Relaxed structures: P63/mmc Mg(0001) on P-3m1 Ni2In3(01-11)

16 cells of Mg(0001) on 5 of Ni2In3(01-11), with [2-1-10] along [5-1-4-3]; the film is strained by +3.2% and +0.5% in the plane and −0.9% along its normal. The learned potential PET-MAD placed the film on the substrate, for up to three pairs of terminations. DFT then relaxed up to 6 Å on each side of the interface, with the rest of the substrate held and the rest of the film rigid, and the same atoms of each slab alone.

The interface (In60Mg80Ni40), relaxed in r2SCAN+rVV10:
180
Lattice="-10.9427 -6.4868 0 10.9427 -6.4868 0 0 0 38.4" pbc="T T F"
In -4.375 -10.011 7.641
In 0.002 -10.011 7.641
In 4.379 -10.011 7.641
In -2.186 -3.524 7.641
In 2.191 -3.524 7.641
Ni -2.186 -11.508 8.121
Ni 2.191 -11.508 8.121
Ni -4.375 -5.021 8.121
Ni 0.002 -5.021 8.121
Ni 4.379 -5.021 8.121
In 0.003 -12.95 8.274
In -6.563 -6.463 8.274
In -2.186 -6.463 8.274
In 2.191 -6.463 8.274
In 6.568 -6.463 8.274
Ni -8.751 -7.66 9.073
Ni -4.374 -7.66 9.073
Ni 0.003 -7.66 9.073
Ni 4.38 -7.66 9.073
Ni 8.757 -7.66 9.073
In -2.187 -9.279 9.468
In 2.19 -9.279 9.468
In -4.376 -2.792 9.468
In 0.001 -2.792 9.468
In 4.378 -2.792 9.468
In -8.755 -5.583 10.638
In -4.378 -5.583 10.638
In 0 -5.583 10.638
In 4.377 -5.583 10.638
In 8.754 -5.583 10.638
Ni -6.564 -7.185 10.997
Ni -2.187 -7.185 10.997
Ni 2.19 -7.185 10.997
Ni 6.567 -7.185 10.997
Ni 0.002 -0.698 10.997
In -4.375 -8.558 11.556
In 0.002 -8.558 11.556
In 4.379 -8.558 11.556
In -2.187 -2.071 11.556
In 2.19 -2.071 11.556
Ni -2.186 -9.897 12.175
Ni 2.191 -9.897 12.175
Ni -4.374 -3.41 12.175
Ni 0.003 -3.41 12.175
Ni 4.38 -3.41 12.175
In 0 -11.531 12.519
In -6.566 -5.044 12.519
In -2.188 -5.044 12.519
In 2.189 -5.044 12.519
In 6.566 -5.044 12.519
In -6.578 -7.772 13.682
In -2.171 -7.772 13.687
In 2.17 -7.77 13.685
In 6.573 -7.777 13.675
In 0.014 -1.281 13.691
Ni -4.372 -9.406 14.008
Ni 0.018 -9.399 14.048
Ni 4.382 -9.412 14.033
Ni -2.186 -2.922 14.041
Ni 2.172 -2.911 14.042
In -2.169 -10.767 14.62
In 2.207 -10.77 14.645
In -4.374 -4.294 14.629
In -0.017 -4.285 14.647
In 4.366 -4.278 14.615
Ni 0.019 -12.092 15.225
Ni -6.551 -5.625 15.232
Ni -2.202 -5.625 15.242
Ni 2.179 -5.611 15.214
Ni 6.568 -5.625 15.171
In 8.768 -7.252 15.599
In -8.739 -7.215 15.64
In -4.382 -7.244 15.585
In -0.008 -7.221 15.645
In 4.367 -7.249 15.575
In -4.373 -9.999 16.623
In 0.063 -9.951 16.703
In 4.417 -9.982 16.712
In -2.24 -3.495 16.73
In 2.144 -3.468 16.682
Ni -2.136 -11.639 17.077
Ni 4.32 -5.164 17.07
Ni -4.372 -5.148 17.145
Ni 2.281 -11.583 17.18
Ni -0.102 -5.097 17.176
In 6.566 -6.317 17.721
In 0.069 -12.817 17.79
In -6.514 -6.49 17.782
In -2.234 -6.515 17.78
In 2.113 -6.336 17.778
Ni -4.388 -7.964 18.23
Ni 4.408 -7.637 18.235
Ni 8.716 -7.626 18.298
Ni -8.703 -7.79 18.412
Ni -0.014 -7.818 18.428
In 4.351 -2.98 18.441
In -0.053 -2.709 18.412
In -2.169 -9.459 18.461
In 2.279 -9.223 18.474
In -4.395 -2.815 18.499
Mg 4.188 -5.529 19.938
Mg 9.002 -5.492 19.964
Mg -1.012 -5.002 20.016
Mg -4.366 -6.261 20.077
Mg -7.742 -5.03 20.101
Mg 0.363 -9.972 20.445
Mg -4.374 -9.661 20.42
Mg 1.76 -3.519 20.421
Mg 6.654 -7.129 20.515
Mg 1.344 -6.975 20.543
Mg -10 -6.917 20.55
Mg 4.128 -8.603 20.636
Mg -1.671 -7.812 20.633
Mg -6.994 -7.866 20.658
Mg -1.635 -2.042 20.699
Mg -4.095 -3.641 21.122
Mg -2.393 -9.936 22.902
Mg 0.339 -5.09 22.949
Mg 5.839 -5.08 22.891
Mg 0.224 -11.61 23.026
Mg 2.88 -9.944 23.02
Mg 3.098 -6.678 23.014
Mg -2.577 -6.449 23.02
Mg -5.111 -8.297 23.098
Mg 0.237 -8.276 23.141
Mg -8.049 -6.684 23.135
Mg 8.524 -6.725 23.055
Mg -5.439 -5.193 23.056
Mg 3.169 -3.465 23.081
Mg 0.359 -1.927 23.118
Mg 5.756 -8.341 23.23
Mg -2.313 -3.43 23.295
Mg -1.587 -11.568 25.654
Mg -4.323 -9.946 25.654
Mg 1.148 -9.946 25.654
Mg -7.059 -8.324 25.654
Mg -1.587 -8.324 25.654
Mg 3.884 -8.324 25.654
Mg -9.794 -6.703 25.654
Mg -4.323 -6.703 25.654
Mg 1.148 -6.703 25.654
Mg 6.62 -6.703 25.654
Mg -7.059 -5.081 25.654
Mg -1.587 -5.081 25.654
Mg 3.884 -5.081 25.654
Mg -4.323 -3.459 25.654
Mg 1.148 -3.459 25.654
Mg -1.587 -1.838 25.654
Mg 0.273 -11.568 28.227
Mg -2.463 -9.947 28.227
Mg 3.009 -9.947 28.227
Mg -5.198 -8.325 28.227
Mg 0.273 -8.325 28.227
Mg 5.744 -8.325 28.227
Mg -7.934 -6.703 28.227
Mg -2.463 -6.703 28.227
Mg 3.009 -6.703 28.227
Mg 8.48 -6.703 28.227
Mg -5.198 -5.082 28.227
Mg 0.273 -5.082 28.227
Mg 5.744 -5.082 28.227
Mg -2.463 -3.46 28.227
Mg 3.009 -3.46 28.227
Mg 0.273 -1.838 28.227
Mg -1.586 -11.569 30.819
Mg -4.321 -9.947 30.819
Mg 1.15 -9.947 30.819
Mg -7.057 -8.326 30.819
Mg -1.586 -8.326 30.819
Mg 3.886 -8.326 30.819
Mg -9.793 -6.704 30.819
Mg -4.321 -6.704 30.819
Mg 1.15 -6.704 30.819
Mg 6.621 -6.704 30.819
Mg -7.057 -5.082 30.819
Mg -1.586 -5.082 30.819
Mg 3.886 -5.082 30.819
Mg -4.321 -3.461 30.819
Mg 1.15 -3.461 30.819
Mg -1.586 -1.839 30.819

The strained slab of P63/mmc Mg(0001) alone (Mg80), relaxed in r2SCAN+rVV10:
80
Lattice="-10.9427 -6.4868 0 10.9427 -6.4868 0 0 0 24" pbc="T T F"
Mg -1.579 -11.617 6.838
Mg -4.316 -9.997 6.838
Mg 1.155 -9.996 6.837
Mg -7.051 -8.375 6.838
Mg -1.58 -8.374 6.837
Mg 3.892 -8.376 6.843
Mg -9.787 -6.753 6.837
Mg -4.314 -6.752 6.838
Mg 1.156 -6.753 6.84
Mg 6.627 -6.753 6.839
Mg -7.051 -5.128 6.84
Mg -1.58 -5.13 6.838
Mg 3.892 -5.132 6.842
Mg -4.314 -3.508 6.837
Mg 1.157 -3.509 6.839
Mg -1.578 -1.887 6.838
Mg 0.289 -11.617 9.429
Mg -2.447 -9.993 9.429
Mg 3.024 -9.995 9.428
Mg -5.182 -8.371 9.429
Mg 0.289 -8.373 9.429
Mg 5.759 -8.373 9.43
Mg -7.918 -6.751 9.429
Mg -2.446 -6.749 9.429
Mg 3.024 -6.749 9.431
Mg 8.495 -6.75 9.429
Mg -5.181 -5.128 9.428
Mg 0.289 -5.126 9.429
Mg 5.76 -5.128 9.429
Mg -2.446 -3.506 9.429
Mg 3.025 -3.506 9.428
Mg 0.289 -1.883 9.428
Mg -1.585 -11.617 11.999
Mg -4.32 -9.996 11.999
Mg 1.151 -9.996 11.999
Mg -7.056 -8.374 11.999
Mg -1.585 -8.374 11.999
Mg 3.887 -8.374 11.999
Mg -9.792 -6.752 11.999
Mg -4.32 -6.752 11.999
Mg 1.151 -6.752 11.999
Mg 6.622 -6.752 11.999
Mg -7.056 -5.131 11.999
Mg -1.585 -5.131 11.999
Mg 3.887 -5.131 11.999
Mg -4.32 -3.509 11.999
Mg 1.151 -3.509 11.999
Mg -1.585 -1.887 11.999
Mg 0.276 -11.618 14.572
Mg -2.46 -9.996 14.572
Mg 3.011 -9.996 14.572
Mg -5.196 -8.374 14.572
Mg 0.276 -8.374 14.572
Mg 5.747 -8.374 14.572
Mg -7.931 -6.753 14.572
Mg -2.46 -6.753 14.572
Mg 3.011 -6.753 14.572
Mg 8.483 -6.753 14.572
Mg -5.196 -5.131 14.572
Mg 0.276 -5.131 14.572
Mg 5.747 -5.131 14.572
Mg -2.46 -3.509 14.572
Mg 3.011 -3.509 14.572
Mg 0.276 -1.888 14.572
Mg -1.583 -11.619 17.163
Mg -4.318 -9.997 17.163
Mg 1.153 -9.997 17.163
Mg -7.054 -8.375 17.163
Mg -1.583 -8.375 17.163
Mg 3.889 -8.375 17.163
Mg -9.79 -6.754 17.163
Mg -4.319 -6.754 17.163
Mg 1.153 -6.754 17.163
Mg 6.624 -6.754 17.163
Mg -7.054 -5.132 17.163
Mg -1.583 -5.132 17.163
Mg 3.889 -5.132 17.163
Mg -4.318 -3.51 17.163
Mg 1.153 -3.51 17.163
Mg -1.583 -1.889 17.163
